Relaxed structures: Pm-3m ScPt(110) on I-42d CdSnP2(110)

6 cells of ScPt(110) on 2 of CdSnP2(110), with [1-12] along [1-10]; the film is strained by +4.0% and +1.7% in the plane and −2.5% along its normal. The learned potential PET-MAD placed the film on the substrate, for up to three pairs of terminations. DFT then relaxed up to 6 Å on each side of the interface, with the rest of the substrate held and the rest of the film rigid, and the same atoms of each slab alone.

The interface (22 Cd, 44 P, 30 Pt, 30 Sc and 22 Sn atoms), relaxed in r2SCAN+rVV10:
148
Lattice="4.8981 6.7749 0 -9.371 6.7749 0 0 0 46.08" pbc="T T F"
P -4.746 6.079 6.841
P 2.388 6.079 6.841
P -0.136 2.598 7.114
P -2.372 9.373 7.114
Cd -4.974 3.69 7.615
Cd 2.161 3.69 7.615
Sn -2.649 6.942 7.638
Sn 4.486 6.942 7.638
Cd -5.749 6.757 9.152
Cd 1.385 6.757 9.152
P -3.514 2.551 9.35
Sn -1.154 3.425 9.268
P -8.188 5.945 9.263
P -1.054 5.945 9.263
P -5.75 9.326 9.35
Sn -3.391 10.2 9.268
P 0.04 2.584 11.345
P -2.197 9.359 11.345
Cd -0.013 0.014 11.411
Sn 2.427 3.386 11.399
P -4.672 5.911 11.377
P 2.462 5.911 11.377
Cd -2.25 6.789 11.411
Sn 0.19 10.161 11.399
P -5.77 9.289 13.436
P 1.365 9.289 13.436
Cd -1.118 3.388 13.469
P -8.18 5.955 13.502
P -1.046 5.955 13.502
Sn -5.804 6.775 13.469
Sn 1.331 6.775 13.469
Cd -3.355 10.162 13.469
P -4.613 5.955 15.526
P 2.521 5.955 15.526
Sn 0 0 15.559
P 0.034 2.514 15.592
Cd -4.686 3.388 15.559
Cd 2.449 3.387 15.559
Sn -2.237 6.775 15.559
P -2.203 9.289 15.592
Sn -1.118 3.388 17.649
P -1.084 5.902 17.616
Cd -5.804 6.775 17.649
Cd 1.331 6.775 17.649
Sn -3.355 10.162 17.649
P -3.321 12.676 17.616
P -3.495 2.567 17.682
P -5.731 9.342 17.682
Cd 0 0 19.739
P 0.072 2.567 19.706
Sn -4.686 3.388 19.739
Sn 2.449 3.387 19.739
Cd -2.237 6.775 19.739
P -2.164 9.342 19.706
P -4.652 5.902 19.772
P 2.483 5.901 19.772
Cd -1.118 3.388 21.829
Sn -5.804 6.775 21.829
Sn 1.331 6.775 21.829
P -5.77 9.289 21.796
P 1.365 9.289 21.796
Cd -3.355 10.162 21.829
P -8.18 5.955 21.862
P -1.046 5.955 21.862
Sn 0.002 0.021 23.899
Cd -4.718 3.432 23.851
Cd 2.357 3.404 23.853
P -4.637 5.982 23.944
P 2.523 5.954 23.907
Sn -2.236 6.758 23.923
P -2.203 9.274 23.932
P -0.038 2.53 24.018
P -5.838 9.314 25.947
P -3.285 12.642 25.912
P -1.008 5.855 25.952
P 1.288 9.362 25.975
Sn -3.445 10.101 25.963
Sn -1.208 3.328 26.132
Cd 1.41 6.814 26.062
Cd -5.739 6.748 26.18
Cd 4.81 6.701 27.887
Cd -2.003 6.689 28.076
Sn 0.119 10.083 28.133
P -2.43 9.447 28.191
Sn -6.59 10.182 28.169
P -0.078 2.659 28.376
P 2.266 5.995 28.417
P -4.814 5.964 28.477
Sc -3.425 11.22 30.13
Sc 0.914 4.599 30.196
Sc -3.594 7.93 30.197
Sc 1.237 7.893 30.198
Sc -3.405 4.619 30.339
Sc -8.189 7.943 30.334
Pt -1.433 2.742 30.358
Pt -6.185 6.149 30.416
Pt 3.786 6.241 30.398
Pt -1.084 6.319 30.611
Pt -1.159 9.473 30.581
Pt -5.765 9.577 30.552
Pt -3.45 2.818 32.48
Sc -5.917 4.485 32.547
Pt -8.272 6.133 32.453
Pt 1.243 6.224 32.511
Pt -3.537 9.608 32.497
Sc -5.809 11.325 32.542
Sc -1.224 1.111 32.553
Pt 1.214 2.869 32.55
Sc -1.149 4.47 32.59
Pt -3.489 6.244 32.58
Sc -5.856 7.84 32.591
Sc -1.103 7.929 32.654
Pt -1.185 2.817 34.788
Sc -3.528 4.51 34.788
Sc 1.229 4.51 34.788
Pt -5.87 6.204 34.788
Pt -1.114 6.204 34.788
Pt 3.642 6.204 34.788
Sc -8.213 7.898 34.788
Sc -3.457 7.898 34.788
Sc 1.3 7.898 34.788
Pt -5.8 9.592 34.788
Pt -1.043 9.592 34.788
Sc -3.386 11.285 34.788
Sc -1.225 1.125 37.023
Sc -5.911 4.513 37.023
Sc -1.154 4.513 37.023
Sc -5.84 7.9 37.023
Sc -1.083 7.9 37.023
Sc -5.769 11.288 37.023
Pt -3.577 2.814 37.052
Pt 1.179 2.814 37.052
Pt -8.263 6.202 37.052
Pt -3.506 6.202 37.052
Pt 1.25 6.202 37.052
Pt -3.435 9.589 37.052
Pt -1.2 2.817 39.053
Pt -5.886 6.205 39.053
Pt -1.129 6.205 39.053
Pt 3.627 6.205 39.053
Pt -5.815 9.592 39.053
Pt -1.059 9.592 39.053
Sc -3.536 4.513 39.271
Sc 1.22 4.513 39.271
Sc -8.221 7.901 39.271
Sc -3.465 7.901 39.271
Sc 1.291 7.901 39.271
Sc -3.394 11.288 39.271

The strained slab of Pm-3m ScPt(110) alone (30 Pt and 30 Sc atoms), relaxed in r2SCAN+rVV10:
60
Lattice="4.8981 6.7749 0 -9.371 6.7749 0 0 0 22.4" pbc="T T F"
Sc -3.575 4.538 6.716
Sc 1.181 4.538 6.716
Sc -8.26 7.926 6.716
Sc -3.504 7.926 6.716
Sc 1.252 7.926 6.716
Sc -3.433 11.313 6.716
Pt -1.238 2.842 6.934
Pt -5.923 6.229 6.934
Pt -1.167 6.229 6.934
Pt 3.59 6.229 6.934
Pt -5.852 9.617 6.934
Pt -1.096 9.617 6.934
Pt -3.611 2.843 8.935
Pt 1.146 2.843 8.935
Pt -8.296 6.23 8.935
Pt -3.54 6.23 8.935
Pt 1.217 6.23 8.935
Pt -3.469 9.618 8.935
Sc -1.266 1.149 8.965
Sc -5.952 4.536 8.965
Sc -1.196 4.536 8.965
Sc -5.881 7.923 8.965
Sc -1.125 7.923 8.965
Sc -5.81 11.311 8.965
Pt -1.234 2.843 11.2
Sc -3.577 4.537 11.2
Sc 1.18 4.537 11.2
Pt -5.919 6.23 11.2
Pt -1.163 6.23 11.2
Pt 3.593 6.23 11.2
Sc -8.262 7.924 11.2
Sc -3.506 7.924 11.2
Sc 1.251 7.924 11.2
Pt -5.849 9.618 11.2
Pt -1.092 9.618 11.2
Sc -3.435 11.312 11.2
Sc -1.274 1.152 13.436
Sc -5.96 4.539 13.436
Sc -1.203 4.539 13.436
Sc -5.889 7.927 13.436
Sc -1.132 7.927 13.436
Sc -5.818 11.314 13.436
Pt -3.626 2.841 13.464
Pt 1.13 2.84 13.464
Pt -8.312 6.228 13.464
Pt -3.555 6.228 13.464
Pt 1.201 6.228 13.464
Pt -3.484 9.616 13.464
Pt -1.249 2.844 15.466
Pt -5.935 6.231 15.466
Pt -1.178 6.231 15.466
Pt 3.578 6.231 15.466
Pt -5.864 9.619 15.466
Pt -1.108 9.619 15.466
Sc -3.585 4.54 15.684
Sc 1.171 4.54 15.684
Sc -8.27 7.927 15.684
Sc -3.514 7.927 15.684
Sc 1.242 7.927 15.684
Sc -3.443 11.315 15.684
